Relaxed structures from a DFT study of the aqueous equilibrium [Zn(H2O)6]²⁺ + C2H2O2S²⁻ ⇌ [Zn(C2H2O2S)(H2O)4] + 2 H2O; ligand, in any protonation state: thioglycolate

They can include metastable forms and fragments. Learned potentials proposed many of the starting structures.

A dissolved species (2 C, 8 H, 5 O, 1 S and 1 Zn atoms, singlet), relaxed in B3LYP-D4 in a continuum of water:
17
pbc="F F F"
Zn -0.121 0.505 0.043
S -1.888 -0.916 0.295
C -0.927 -2.43 -0.094
C 0.527 -2.259 -0.559
O 1.065 -1.1 -0.547
O 1.131 -3.294 -0.919
H -0.889 -3.08 0.795
H -1.448 -3.002 -0.877
O 0.534 1.564 -1.66
O -1.056 2.426 0.556
O 1.39 1.067 1.406
H -0.122 2.159 -2.06
H 0.828 0.98 -2.378
H -1.597 2.392 1.362
H -0.42 3.144 0.71
H 1.074 1.527 2.201
H 1.917 0.317 1.727

A dissolved species (2 C, 6 H, 4 O, 1 S and 1 Zn atoms, singlet), relaxed in B3LYP-D4 in a continuum of water:
14
pbc="F F F"
Zn -0.43 0.224 -0.511
S -0.483 -1.966 0.015
C 0.842 -1.766 1.279
C 1.438 -0.368 1.503
O 1.008 0.631 0.817
O 2.332 -0.262 2.362
H 0.46 -2.101 2.256
H 1.684 -2.427 1.026
O -1.869 1.666 -0.231
O 0.119 1.002 -2.334
H -2.48 1.803 -0.975
H -2.431 1.541 0.553
H -0.471 1.673 -2.719
H 0.279 0.352 -3.04

A dissolved species (2 C, 10 H, 6 O, 1 S and 1 Zn atoms, singlet), relaxed in B3LYP-D4 in a continuum of water:
20
pbc="F F F"
Zn 0.127 -0.092 -0.351
S -0.272 -1.835 1.147
C -1.016 -0.761 2.432
C -1.311 0.7 2.063
O -0.882 1.175 0.959
O -1.957 1.376 2.897
H -1.964 -1.2 2.779
H -0.354 -0.72 3.313
O 1.209 -1.207 -1.925
O -1.713 -0.365 -1.625
O 0.4 1.585 -1.714
O 2.129 0.623 0.391
H 2.832 0.554 -0.275
H 1.915 -1.775 -1.577
H -2.149 -1.143 -1.24
H -0.444 1.991 -1.97
H 2.4 0.016 1.1
H -1.515 -0.62 -2.541
H 1.652 -0.609 -2.549
H 0.913 2.306 -1.313

A dissolved species (2 C, 12 H, 7 O, 1 S and 1 Zn atoms, singlet), relaxed in B3LYP-D4 in a continuum of water:
23
pbc="F F F"
Zn -0.312 0.087 0.519
S -0.233 -1.886 -0.749
C 0.694 -1.491 -2.3
C 1.799 -0.465 -2.079
O 1.617 0.707 -2.534
O 2.817 -0.801 -1.408
H -0.004 -1.124 -3.064
H 1.141 -2.433 -2.648
O -2.55 0.196 0.517
O -0.354 -1.012 2.458
O -0.536 1.76 1.922
O -0.302 1.68 -0.957
O 1.832 0.479 0.845
H 0.346 1.423 -1.667
H -0.275 -1.973 2.347
H -1.329 1.705 2.48
H 2.358 0.007 0.157
H -2.885 -0.602 0.077
H -1.165 1.741 -1.396
H -0.643 2.583 1.418
H -2.969 0.198 1.393
H -1.164 -0.884 2.977
H 2.118 0.105 1.693

A dissolved species (2 C, 6 H, 4 O, 1 S and 1 Zn atoms, singlet), relaxed in B3LYP-D4 in a continuum of water:
14
pbc="F F F"
Zn -0.436 0.227 -0.515
S -0.501 -1.957 0.034
C 0.836 -1.754 1.284
C 1.416 -0.351 1.517
O 0.988 0.645 0.824
O 2.3 -0.238 2.386
H 0.472 -2.108 2.261
H 1.685 -2.399 1.011
O -1.875 1.674 -0.26
O 0.137 0.99 -2.336
H -2.524 1.754 -0.98
H -2.397 1.59 0.556
H -0.489 1.594 -2.772
H 0.388 0.335 -3.009

A dissolved species (2 C, 6 H, 4 O, 1 S and 1 Zn atoms, singlet), relaxed in B3LYP-D4 in a continuum of water:
14
pbc="F F F"
Zn -0.434 0.235 -0.506
S -0.506 -1.957 0.012
C 0.843 -1.777 1.254
C 1.436 -0.381 1.497
O 1.009 0.626 0.821
O 2.33 -0.286 2.359
H 0.484 -2.139 2.229
H 1.685 -2.426 0.967
O -1.869 1.679 -0.216
O 0.125 1.008 -2.328
H -2.509 1.787 -0.94
H -2.401 1.567 0.59
H -0.442 1.705 -2.7
H 0.25 0.358 -3.04

A dissolved species with 12 outer waters (2 C, 32 H, 17 O, 1 S and 1 Zn atoms, singlet), relaxed in B3LYP-D4 in a continuum of water:
53
pbc="F F F"
Zn -0.254 -0.049 -0.754
S -2.302 -1.111 -0.507
C -1.663 -2.816 -0.323
C -0.144 -2.969 -0.283
O 0.595 -1.979 -0.566
O 0.325 -4.098 0.02
H -2.071 -3.266 0.593
H -2.015 -3.434 -1.164
O 0.832 0.348 -2.473
O -1.007 1.999 -0.868
O 1.151 0.613 0.63
H 0.299 0.383 -3.312
H 1.525 -0.346 -2.598
H -1.594 2.244 -0.105
H -0.214 2.579 -0.789
H 1.432 1.527 0.371
H 1.971 0.044 0.682
O 2.927 -3.648 0.831
H 3.532 -4.063 0.197
H 2.02 -3.858 0.492
O 0.344 0.858 3.273
H 0.638 0.733 2.34
H 1.149 0.763 3.803
O 2.592 -1.763 -2.391
H 2.012 -2.019 -1.635
H 3.437 -1.518 -1.984
O -0.773 0.478 -4.634
H -1.562 0.8 -4.131
H -0.553 1.192 -5.252
O -2.778 1.252 -2.927
H -2.183 1.701 -2.286
H -2.941 0.386 -2.509
O -3.023 0.175 2.313
H -3.944 -0.051 2.514
H -2.804 -0.347 1.499
O -1.3 -6.239 0.555
H -0.716 -5.466 0.358
H -0.702 -7.001 0.574
O 1.123 4.917 1.756
H 1.909 5.022 2.314
H 0.479 4.394 2.308
O -2.572 2.624 1.249
H -3.394 3.099 1.055
H -2.843 1.763 1.665
O -0.674 3.431 3.124
H -0.276 2.537 3.25
H -1.4 3.267 2.48
O 1.419 3.156 -0.259
H 1.387 3.85 0.454
H 2.095 3.44 -0.892
O 3.338 -0.917 0.897
H 3.177 -1.893 0.839
H 3.99 -0.73 0.206

A dissolved species with 12 outer waters (2 C, 34 H, 18 O, 1 S and 1 Zn atoms, singlet), relaxed in B3LYP-D4 in a continuum of water:
56
pbc="F F F"
Zn -0.241 -0.813 0.386
S -0.477 -1.935 2.505
C -0.958 -0.441 3.45
C -1.045 0.87 2.668
O -1.072 0.837 1.395
O -1.116 1.939 3.322
H -1.956 -0.594 3.893
H -0.262 -0.287 4.288
O 0.667 -2.433 -0.712
O -2.137 -1.33 -0.499
O -0.029 0.58 -1.329
O 1.808 0 0.793
H 2.42 -0.189 0.038
H 1.554 -2.665 -0.351
H -2.448 -2.202 -0.159
H -0.863 0.928 -1.727
H 2.199 -0.476 1.561
H -2.205 -1.337 -1.488
H 0.853 -2.138 -1.63
H 0.442 1.378 -0.988
O -2.502 2.736 0.093
H -1.99 2.043 0.584
H -1.99 3.544 0.259
O -0.284 3.986 1.66
H 0.119 4.672 2.212
H -0.613 3.297 2.293
O 3.811 2.319 -1.382
H 2.965 2.57 -0.944
H 3.761 2.71 -2.268
O -2.905 -3.441 1.048
H -2.23 -3.068 1.667
H -2.597 -4.34 0.857
O 1.363 -1.016 -2.988
H 0.813 -0.313 -2.562
H 1.189 -0.974 -3.94
O 3.516 -0.436 -1.326
H 2.878 -0.635 -2.046
H 3.717 0.527 -1.413
O -2.328 1.696 -2.38
H -2.108 2.391 -3.018
H -2.468 2.159 -1.508
O 1.402 2.561 -0.018
H 1.603 1.771 0.532
H 0.841 3.138 0.555
O 2.717 -1.786 2.723
H 3.008 -2.299 1.938
H 1.752 -1.982 2.795
O 3.282 -2.817 0.169
H 3.611 -2.045 -0.338
H 3.808 -3.575 -0.128
O -2.39 -0.982 -3.169
H -1.541 -1.131 -3.614
H -2.426 -0.012 -3.015
O -4.359 0.067 0.503
H -5.001 -0.65 0.604
H -3.556 -0.375 0.149
